Relaxed structures from a DFT study of the etch step (*Ge)2(*GeH)GeH + HF(g) + H2O(g) → (*Ge)(*GeH)GeHF + *GeH + H2O(g) (HF breaking the Ge-Ge back bond, with H2O as the proton's relay) on Ge(100)-(2×1), with one H on each dimer atom

They can include metastable forms, forms that only their symmetry keeps from distorting, and reference structures, such as a clean host or a free molecule. Many lattices were held, and may come from another functional. Learned potentials proposed many of the starting structures, and made any amorphous part.

A slab (1 F, 56 Ge, 27 H and 1 O atoms), relaxed in r2SCAN+rVV10 with the first 32 atoms held:
85
Lattice="11.3135 0 0 0 11.3135 0 0 0 25" pbc="T T F"
H 3.677 0.849 6.007
H 9.331 0.846 6
H 4.808 1.98 6.007
H 10.467 1.982 6
H 0.846 3.674 6
H 6.505 3.677 6.007
H 1.982 4.811 6
H 7.637 4.808 6.007
H 3.674 6.503 6
H 9.334 6.505 6.007
H 4.811 7.639 6
H 10.465 7.637 6.007
H 0.849 9.334 6.007
H 6.503 9.331 6
H 1.98 10.465 6.007
H 7.639 10.467 6
Ge 2.828 0 6.937
Ge 8.485 0 6.937
Ge 0 2.828 6.937
Ge 5.657 2.828 6.937
Ge 2.828 5.657 6.937
Ge 8.485 5.657 6.937
Ge 0 8.485 6.937
Ge 5.657 8.485 6.937
Ge 1.414 1.414 8.352
Ge 7.071 1.414 8.352
Ge 4.243 4.243 8.352
Ge 9.899 4.243 8.352
Ge 1.414 7.071 8.352
Ge 7.071 7.071 8.352
Ge 4.243 9.899 8.352
Ge 9.899 9.899 8.352
Ge 11.292 0.02 9.761
Ge 8.51 2.802 9.764
Ge 2.805 2.851 9.763
Ge 0.023 5.636 9.762
Ge 5.639 5.674 9.764
Ge 2.856 8.456 9.761
Ge 8.46 8.511 9.761
Ge 5.679 11.293 9.763
Ge 4.243 1.416 11.095
Ge 7.068 4.233 11.097
Ge 9.897 7.071 11.088
Ge 1.417 9.894 11.086
Ge 9.9 1.408 11.264
Ge 1.415 4.244 11.263
Ge 4.245 7.063 11.264
Ge 7.071 9.903 11.263
Ge 5.649 2.828 12.474
Ge 8.489 5.651 12.453
Ge 11.311 8.486 12.454
Ge 2.828 11.309 12.454
Ge 8.481 0.003 12.735
Ge 0.004 2.823 12.723
Ge 2.839 5.644 12.735
Ge 5.663 8.48 12.72
Ge 1.504 1.332 14.015
Ge 6.986 1.497 14.034
Ge 4.322 4.154 14.049
Ge 9.81 4.307 14.018
Ge 7.152 6.976 14.006
Ge 1.334 7.146 14.008
Ge 9.978 9.813 14.021
Ge 4.173 9.984 14.014
Ge 5.122 0.529 15.298
Ge 3.349 2.291 15.304
Ge 7.946 3.364 15.297
Ge 6.186 5.134 15.291
Ge 10.773 6.186 15.258
Ge 9.002 7.952 15.277
Ge 2.293 9.025 15.256
Ge 0.524 10.791 15.28
H 5.503 0.131 16.742
H 2.928 2.635 16.746
H 8.341 2.987 16.742
H 5.846 5.555 16.727
H 11.159 5.807 16.721
H 8.632 8.319 16.733
H 2.675 8.64 16.718
H 0.159 11.157 16.737
O 2.8 5.683 16.914
H 1.844 5.554 16.987
H 2.927 6.639 16.984
H 3.753 4.731 17.84
F 4.327 4.154 18.329

A slab (1 F, 56 Ge, 27 H and 1 O atoms), relaxed in r2SCAN+rVV10 with the first 32 atoms held:
85
Lattice="11.3135 0 0 0 11.3135 0 0 0 25" pbc="T T F"
H 3.677 0.849 6.007
H 9.331 0.846 6
H 4.808 1.98 6.007
H 10.467 1.982 6
H 0.846 3.674 6
H 6.505 3.677 6.007
H 1.982 4.811 6
H 7.637 4.808 6.007
H 3.674 6.503 6
H 9.334 6.505 6.007
H 4.811 7.639 6
H 10.465 7.637 6.007
H 0.849 9.334 6.007
H 6.503 9.331 6
H 1.98 10.465 6.007
H 7.639 10.467 6
Ge 2.828 0 6.937
Ge 8.485 0 6.937
Ge 0 2.828 6.937
Ge 5.657 2.828 6.937
Ge 2.828 5.657 6.937
Ge 8.485 5.657 6.937
Ge 0 8.485 6.937
Ge 5.657 8.485 6.937
Ge 1.414 1.414 8.352
Ge 7.071 1.414 8.352
Ge 4.243 4.243 8.352
Ge 9.899 4.243 8.352
Ge 1.414 7.071 8.352
Ge 7.071 7.071 8.352
Ge 4.243 9.899 8.352
Ge 9.899 9.899 8.352
Ge 11.294 0.023 9.76
Ge 2.813 2.848 9.757
Ge 8.511 2.81 9.763
Ge 5.638 5.683 9.762
Ge 11.302 5.651 9.75
Ge 2.864 8.462 9.76
Ge 8.458 8.504 9.773
Ge 5.681 11.279 9.774
Ge 4.26 1.42 11.1
Ge 7.083 4.259 11.094
Ge 9.878 7.072 11.124
Ge 1.431 9.906 11.08
Ge 1.381 4.247 11.196
Ge 9.896 1.413 11.259
Ge 4.24 7.059 11.269
Ge 7.063 9.871 11.296
Ge 0.012 8.502 12.441
Ge 5.664 2.865 12.459
Ge 8.476 5.641 12.521
Ge 2.849 11.312 12.461
Ge 2.746 5.662 12.649
Ge 8.47 0.017 12.727
Ge 0.037 2.822 12.69
Ge 5.644 8.443 12.795
Ge 4.181 4.145 13.898
Ge 1.523 1.347 14.012
Ge 6.979 1.528 14.026
Ge 9.901 4.314 14.014
Ge 1.351 7.179 14.002
Ge 10.02 9.873 13.98
Ge 7.201 6.985 14.144
Ge 4.171 9.997 14.05
H 5.092 5.111 14.662
Ge 5.12 0.569 15.302
Ge 3.352 2.333 15.293
Ge 8.186 3.199 15.349
Ge 10.829 6.217 15.273
Ge 9.101 8.031 15.265
Ge 2.297 9.032 15.287
Ge 0.547 10.814 15.268
Ge 7.052 5.3 15.997
O 2.925 5.726 16.401
H 8.755 2.605 16.661
H 2.968 2.729 16.731
H 3.829 5.508 16.683
H 11.2 5.837 16.727
H 8.75 8.414 16.722
H 2.646 8.659 16.744
H 0.139 11.191 16.711
H 5.512 0.196 16.751
F 5.547 5.024 16.939
H 2.438 5.889 17.215
H 7.89 5.906 17.152

A slab (1 F, 56 Ge, 27 H and 1 O atoms), relaxed in r2SCAN+rVV10 with the first 32 atoms held:
85
Lattice="11.3135 0 0 0 11.3135 0 0 0 25" pbc="T T F"
H 3.677 0.849 6.007
H 9.331 0.846 6
H 4.808 1.98 6.007
H 10.467 1.982 6
H 0.846 3.674 6
H 6.505 3.677 6.007
H 1.982 4.811 6
H 7.637 4.808 6.007
H 3.674 6.503 6
H 9.334 6.505 6.007
H 4.811 7.639 6
H 10.465 7.637 6.007
H 0.849 9.334 6.007
H 6.503 9.331 6
H 1.98 10.465 6.007
H 7.639 10.467 6
Ge 2.828 0 6.937
Ge 8.485 0 6.937
Ge 0 2.828 6.937
Ge 5.657 2.828 6.937
Ge 2.828 5.657 6.937
Ge 8.485 5.657 6.937
Ge 0 8.485 6.937
Ge 5.657 8.485 6.937
Ge 1.414 1.414 8.352
Ge 7.071 1.414 8.352
Ge 4.243 4.243 8.352
Ge 9.899 4.243 8.352
Ge 1.414 7.071 8.352
Ge 7.071 7.071 8.352
Ge 4.243 9.899 8.352
Ge 9.899 9.899 8.352
Ge 11.295 0.019 9.76
Ge 8.512 2.802 9.762
Ge 2.803 2.856 9.76
Ge 0.021 5.64 9.761
Ge 5.637 5.677 9.765
Ge 2.856 8.458 9.766
Ge 8.455 8.51 9.761
Ge 5.673 11.291 9.761
Ge 4.237 1.415 11.089
Ge 7.076 4.24 11.093
Ge 9.894 7.074 11.09
Ge 1.419 9.899 11.093
Ge 9.901 1.408 11.259
Ge 1.426 4.261 11.26
Ge 4.249 7.069 11.271
Ge 7.05 9.886 11.264
Ge 2.832 -0.001 12.465
Ge 5.659 2.821 12.453
Ge 8.485 5.66 12.464
Ge 11.308 8.489 12.455
Ge 0.012 2.839 12.7
Ge 2.841 5.666 12.746
Ge 8.472 11.299 12.704
Ge 5.648 8.472 12.759
Ge 1.48 1.341 14.003
Ge 6.994 1.477 14.001
Ge 4.351 4.16 14.023
Ge 9.829 4.308 14
Ge 7.149 6.964 14.047
Ge 1.34 7.182 14.024
Ge 9.961 9.819 14.006
Ge 4.141 9.974 14.046
Ge 5.139 0.518 15.285
Ge 3.368 2.284 15.253
Ge 7.991 3.313 15.262
Ge 6.237 5.07 15.301
Ge 10.777 6.191 15.251
Ge 9.007 7.957 15.286
Ge 2.248 9.067 15.308
Ge 0.482 10.819 15.266
F 4.256 7.085 15.792
H 3.682 6.508 16.326
H 5.513 0.168 16.743
H 2.985 2.68 16.716
H 8.396 2.912 16.7
H 11.17 5.806 16.714
H 8.654 8.33 16.744
H 0.08 11.227 16.704
H 5.922 5.353 16.778
H 2.529 8.749 16.792
H 2.904 4.635 16.94
H 1.813 5.727 16.947
O 2.755 5.577 17.118

A slab (1 F, 56 Ge, 27 H and 1 O atoms), relaxed in r2SCAN+rVV10 with the first 32 atoms held:
85
Lattice="11.3135 0 0 0 11.3135 0 0 0 25" pbc="T T F"
H 3.677 0.849 6.007
H 9.331 0.846 6
H 4.808 1.98 6.007
H 10.467 1.982 6
H 0.846 3.674 6
H 6.505 3.677 6.007
H 1.982 4.811 6
H 7.637 4.808 6.007
H 3.674 6.503 6
H 9.334 6.505 6.007
H 4.811 7.639 6
H 10.465 7.637 6.007
H 0.849 9.334 6.007
H 6.503 9.331 6
H 1.98 10.465 6.007
H 7.639 10.467 6
Ge 2.828 0 6.937
Ge 8.485 0 6.937
Ge 0 2.828 6.937
Ge 5.657 2.828 6.937
Ge 2.828 5.657 6.937
Ge 8.485 5.657 6.937
Ge 0 8.485 6.937
Ge 5.657 8.485 6.937
Ge 1.414 1.414 8.352
Ge 7.071 1.414 8.352
Ge 4.243 4.243 8.352
Ge 9.899 4.243 8.352
Ge 1.414 7.071 8.352
Ge 7.071 7.071 8.352
Ge 4.243 9.899 8.352
Ge 9.899 9.899 8.352
Ge 11.291 0.022 9.76
Ge 8.507 2.805 9.764
Ge 2.805 2.852 9.763
Ge 0.024 5.635 9.762
Ge 5.636 5.678 9.763
Ge 2.855 8.457 9.762
Ge 8.458 8.513 9.76
Ge 5.677 11.295 9.763
Ge 4.244 1.42 11.097
Ge 7.066 4.237 11.097
Ge 9.897 7.074 11.084
Ge 1.418 9.9 11.086
Ge 9.9 1.413 11.263
Ge 1.419 4.247 11.265
Ge 4.245 7.067 11.266
Ge 7.069 9.906 11.263
Ge 11.307 8.493 12.449
Ge 2.829 0 12.457
Ge 5.647 2.835 12.477
Ge 8.488 5.656 12.451
Ge 8.479 0.008 12.73
Ge 0.006 2.826 12.721
Ge 2.841 5.648 12.738
Ge 5.661 8.485 12.724
Ge 1.506 1.338 14.018
Ge 6.986 1.502 14.033
Ge 9.812 4.312 14.012
Ge 7.153 6.982 14.009
Ge 1.333 7.157 13.999
Ge 9.975 9.819 14.017
Ge 4.173 9.989 14.018
Ge 4.326 4.162 14.058
Ge 5.126 0.532 15.3
Ge 3.354 2.295 15.309
Ge 7.953 3.366 15.295
Ge 6.196 5.138 15.297
Ge 10.776 6.192 15.251
Ge 9.006 7.957 15.277
Ge 2.289 9.029 15.256
Ge 0.52 10.795 15.279
H 5.508 0.133 16.744
H 8.349 2.987 16.74
H 5.855 5.552 16.735
H 11.168 5.811 16.712
H 8.637 8.324 16.733
H 2.668 8.632 16.716
H 0.151 11.16 16.735
H 2.937 2.637 16.753
O 2.807 5.676 16.892
H 1.851 5.548 16.959
H 2.933 6.633 16.958
H 3.745 4.745 17.859
F 4.313 4.187 18.376

A slab (1 F, 56 Ge, 27 H and 1 O atoms), relaxed in r2SCAN+rVV10 with the first 32 atoms held:
85
Lattice="11.3135 0 0 0 11.3135 0 0 0 25" pbc="T T F"
H 3.677 0.849 6.007
H 9.331 0.846 6
H 4.808 1.98 6.007
H 10.467 1.982 6
H 0.846 3.674 6
H 6.505 3.677 6.007
H 1.982 4.811 6
H 7.637 4.808 6.007
H 3.674 6.503 6
H 9.334 6.505 6.007
H 4.811 7.639 6
H 10.465 7.637 6.007
H 0.849 9.334 6.007
H 6.503 9.331 6
H 1.98 10.465 6.007
H 7.639 10.467 6
Ge 2.828 0 6.937
Ge 8.485 0 6.937
Ge 0 2.828 6.937
Ge 5.657 2.828 6.937
Ge 2.828 5.657 6.937
Ge 8.485 5.657 6.937
Ge 0 8.485 6.937
Ge 5.657 8.485 6.937
Ge 1.414 1.414 8.352
Ge 7.071 1.414 8.352
Ge 4.243 4.243 8.352
Ge 9.899 4.243 8.352
Ge 1.414 7.071 8.352
Ge 7.071 7.071 8.352
Ge 4.243 9.899 8.352
Ge 9.899 9.899 8.352
Ge 11.29 0.021 9.762
Ge 8.507 2.803 9.763
Ge 2.806 2.853 9.765
Ge 0.023 5.637 9.761
Ge 5.638 5.673 9.764
Ge 2.857 8.455 9.76
Ge 8.459 8.513 9.762
Ge 5.679 11.295 9.763
Ge 4.248 1.422 11.098
Ge 7.071 4.237 11.099
Ge 9.9 7.075 11.087
Ge 1.42 9.895 11.082
Ge 9.896 1.412 11.264
Ge 1.416 4.247 11.263
Ge 4.25 7.067 11.264
Ge 7.07 9.906 11.265
Ge 2.834 11.307 12.447
Ge 5.66 2.829 12.483
Ge 8.494 5.654 12.452
Ge 0.002 8.488 12.454
Ge 8.479 0.006 12.739
Ge 11.309 2.833 12.717
Ge 2.837 5.653 12.734
Ge 5.66 8.488 12.724
Ge 1.494 1.332 13.992
Ge 9.814 4.318 14.022
Ge 7.162 6.99 14
Ge 1.338 7.157 14.014
Ge 9.982 9.817 14.02
Ge 4.169 9.988 14.018
Ge 6.989 1.5 14.055
Ge 4.328 4.164 14.05
Ge 5.124 0.524 15.311
Ge 3.348 2.278 15.274
Ge 7.967 3.362 15.315
Ge 6.214 5.137 15.28
Ge 10.789 6.185 15.272
Ge 9.017 7.95 15.275
Ge 2.302 9.023 15.274
Ge 0.534 10.792 15.273
H 2.875 2.622 16.711
H 5.865 5.603 16.712
H 11.172 5.806 16.726
H 8.632 8.325 16.726
H 2.679 8.638 16.728
H 0.162 11.181 16.723
H 5.476 0.113 16.754
H 8.376 3.008 16.758
F 5.634 2.841 17.573
H 5.007 3.464 17.948
H 3.104 4.307 18.012
H 4.198 5.38 18.065
O 3.936 4.533 18.447

A slab (1 F, 56 Ge, 27 H and 1 O atoms), relaxed in r2SCAN+rVV10 with the first 32 atoms held:
85
Lattice="11.3135 0 0 0 11.3135 0 0 0 25" pbc="T T F"
H 3.677 0.849 6.007
H 9.331 0.846 6
H 4.808 1.98 6.007
H 10.467 1.982 6
H 0.846 3.674 6
H 6.505 3.677 6.007
H 1.982 4.811 6
H 7.637 4.808 6.007
H 3.674 6.503 6
H 9.334 6.505 6.007
H 4.811 7.639 6
H 10.465 7.637 6.007
H 0.849 9.334 6.007
H 6.503 9.331 6
H 1.98 10.465 6.007
H 7.639 10.467 6
Ge 2.828 0 6.937
Ge 8.485 0 6.937
Ge 0 2.828 6.937
Ge 5.657 2.828 6.937
Ge 2.828 5.657 6.937
Ge 8.485 5.657 6.937
Ge 0 8.485 6.937
Ge 5.657 8.485 6.937
Ge 1.414 1.414 8.352
Ge 7.071 1.414 8.352
Ge 4.243 4.243 8.352
Ge 9.899 4.243 8.352
Ge 1.414 7.071 8.352
Ge 7.071 7.071 8.352
Ge 4.243 9.899 8.352
Ge 9.899 9.899 8.352
Ge 11.29 0.024 9.762
Ge 8.507 2.808 9.764
Ge 2.801 2.856 9.761
Ge 0.017 5.638 9.763
Ge 5.635 5.679 9.764
Ge 2.855 8.46 9.762
Ge 8.459 8.511 9.764
Ge 5.676 11.292 9.762
Ge 4.24 1.419 11.088
Ge 7.076 4.25 11.097
Ge 9.893 7.073 11.096
Ge 1.416 9.899 11.088
Ge 9.899 1.415 11.264
Ge 1.409 4.247 11.263
Ge 4.247 7.072 11.267
Ge 7.065 9.9 11.266
Ge 2.823 0.008 12.454
Ge 5.658 2.831 12.454
Ge 8.477 5.671 12.476
Ge 0 8.488 12.456
Ge 8.484 -0.001 12.725
Ge 11.306 2.837 12.731
Ge 2.829 5.657 12.724
Ge 5.664 8.478 12.739
Ge 1.493 1.341 14.019
Ge 7 1.508 14.018
Ge 4.335 4.169 14.011
Ge 9.814 4.334 14.03
Ge 1.326 7.146 14.018
Ge 9.976 9.812 14.017
Ge 4.159 9.984 14.008
Ge 7.154 6.996 14.056
Ge 5.118 0.548 15.257
Ge 3.353 2.319 15.278
Ge 7.952 3.368 15.295
Ge 6.182 5.128 15.298
Ge 10.782 6.192 15.301
Ge 9.02 7.966 15.309
Ge 2.284 9.027 15.26
Ge 0.517 10.796 15.28
H 5.5 0.156 16.718
H 2.986 2.689 16.734
H 8.332 2.971 16.739
H 5.768 5.469 16.736
H 11.181 5.808 16.743
H 2.675 8.644 16.72
H 0.152 11.163 16.737
H 8.675 8.38 16.753
O 5.638 8.504 16.926
H 4.681 8.38 16.986
H 5.768 9.46 16.992
H 6.574 7.562 17.888
F 7.136 6.997 18.402

A slab (1 F, 56 Ge and 25 H atoms), relaxed in r2SCAN+rVV10 with the first 32 atoms held:
82
Lattice="11.3135 0 0 0 11.3135 0 0 0 25" pbc="T T F"
H 3.677 0.849 6.007
H 9.331 0.846 6
H 4.808 1.98 6.007
H 10.467 1.982 6
H 0.846 3.674 6
H 6.505 3.677 6.007
H 1.982 4.811 6
H 7.637 4.808 6.007
H 3.674 6.503 6
H 9.334 6.505 6.007
H 4.811 7.639 6
H 10.465 7.637 6.007
H 0.849 9.334 6.007
H 6.503 9.331 6
H 1.98 10.465 6.007
H 7.639 10.467 6
Ge 2.828 0 6.937
Ge 8.485 0 6.937
Ge 0 2.828 6.937
Ge 5.657 2.828 6.937
Ge 2.828 5.657 6.937
Ge 8.485 5.657 6.937
Ge 0 8.485 6.937
Ge 5.657 8.485 6.937
Ge 1.414 1.414 8.352
Ge 7.071 1.414 8.352
Ge 4.243 4.243 8.352
Ge 9.899 4.243 8.352
Ge 1.414 7.071 8.352
Ge 7.071 7.071 8.352
Ge 4.243 9.899 8.352
Ge 9.899 9.899 8.352
Ge 5.663 0.014 9.751
Ge 11.291 0.02 9.761
Ge 8.503 2.803 9.765
Ge 2.809 2.853 9.772
Ge 0.036 5.629 9.776
Ge 5.63 5.675 9.763
Ge 2.851 8.449 9.761
Ge 8.468 8.499 9.755
Ge 4.243 1.437 11.127
Ge 7.049 4.226 11.098
Ge 9.89 7.048 11.1
Ge 1.405 9.879 11.082
Ge 7.073 9.937 11.19
Ge 9.902 1.419 11.26
Ge 1.444 4.246 11.3
Ge 4.248 7.068 11.27
Ge 2.805 11.305 12.442
Ge 5.672 2.835 12.531
Ge 8.446 5.643 12.463
Ge 0 8.459 12.459
Ge 5.658 8.566 12.632
Ge 11.296 2.843 12.736
Ge 8.496 11.277 12.69
Ge 2.874 5.657 12.803
Ge 7.159 7.129 13.894
Ge 1.446 1.294 13.994
Ge 7.002 1.406 14.014
Ge 9.774 4.326 14.038
Ge 1.309 7.131 14.048
Ge 9.969 9.787 14.011
Ge 4.133 9.96 13.989
Ge 4.344 4.114 14.162
H 6.162 6.261 14.663
Ge 5.106 0.472 15.274
Ge 3.297 2.206 15.274
Ge 10.732 6.191 15.306
Ge 8.97 7.963 15.289
Ge 2.283 9.001 15.282
Ge 0.505 10.757 15.272
Ge 8.101 3.117 15.362
Ge 6.02 4.281 16.031
H 5.489 0.08 16.719
H 2.913 2.545 16.733
H 8.717 2.535 16.658
H 8.551 8.361 16.718
H 2.69 8.647 16.73
H 0.125 11.157 16.716
H 11.107 5.811 16.756
F 6.344 5.796 16.884
H 5.398 3.462 17.189

A slab (1 F, 56 Ge and 25 H atoms), relaxed in r2SCAN+rVV10 with the first 32 atoms held:
82
Lattice="11.3135 0 0 0 11.3135 0 0 0 25" pbc="T T F"
H 3.677 0.849 6.007
H 9.331 0.846 6
H 4.808 1.98 6.007
H 10.467 1.982 6
H 0.846 3.674 6
H 6.505 3.677 6.007
H 1.982 4.811 6
H 7.637 4.808 6.007
H 3.674 6.503 6
H 9.334 6.505 6.007
H 4.811 7.639 6
H 10.465 7.637 6.007
H 0.849 9.334 6.007
H 6.503 9.331 6
H 1.98 10.465 6.007
H 7.639 10.467 6
Ge 2.828 0 6.937
Ge 8.485 0 6.937
Ge 0 2.828 6.937
Ge 5.657 2.828 6.937
Ge 2.828 5.657 6.937
Ge 8.485 5.657 6.937
Ge 0 8.485 6.937
Ge 5.657 8.485 6.937
Ge 1.414 1.414 8.352
Ge 7.071 1.414 8.352
Ge 4.243 4.243 8.352
Ge 9.899 4.243 8.352
Ge 1.414 7.071 8.352
Ge 7.071 7.071 8.352
Ge 4.243 9.899 8.352
Ge 9.899 9.899 8.352
Ge 11.3 5.65 9.749
Ge 11.292 0.022 9.76
Ge 2.815 2.846 9.755
Ge 8.512 2.808 9.765
Ge 5.639 5.683 9.763
Ge 2.864 8.462 9.76
Ge 8.459 8.505 9.774
Ge 5.684 11.278 9.775
Ge 4.265 1.422 11.1
Ge 7.087 4.26 11.096
Ge 9.876 7.069 11.125
Ge 1.432 9.906 11.08
Ge 1.374 4.238 11.189
Ge 9.893 1.409 11.262
Ge 4.245 7.065 11.269
Ge 7.066 9.87 11.3
Ge 0.007 8.506 12.439
Ge 2.851 -0.001 12.458
Ge 5.671 2.865 12.462
Ge 8.475 5.64 12.528
Ge 2.743 5.656 12.63
Ge 8.469 0.014 12.737
Ge 0.032 2.816 12.691
Ge 5.653 8.44 12.803
Ge 4.181 4.151 13.89
Ge 1.521 1.34 14.01
Ge 6.982 1.533 14.037
Ge 9.898 4.307 14.015
Ge 1.346 7.177 13.989
Ge 10.017 9.863 13.993
Ge 4.175 10 14.049
Ge 7.196 6.97 14.158
H 5.053 5.14 14.666
Ge 5.116 0.576 15.307
Ge 3.346 2.341 15.285
Ge 10.832 6.203 15.273
Ge 9.101 8.015 15.273
Ge 2.304 9.026 15.284
Ge 0.549 10.807 15.273
Ge 8.183 3.208 15.361
Ge 7.027 5.294 16.024
H 8.764 2.601 16.661
H 2.95 2.766 16.713
H 11.228 5.824 16.718
H 8.76 8.404 16.731
H 2.663 8.619 16.73
H 0.147 11.191 16.716
H 5.499 0.205 16.757
F 5.516 4.993 16.891
H 7.863 5.91 17.173
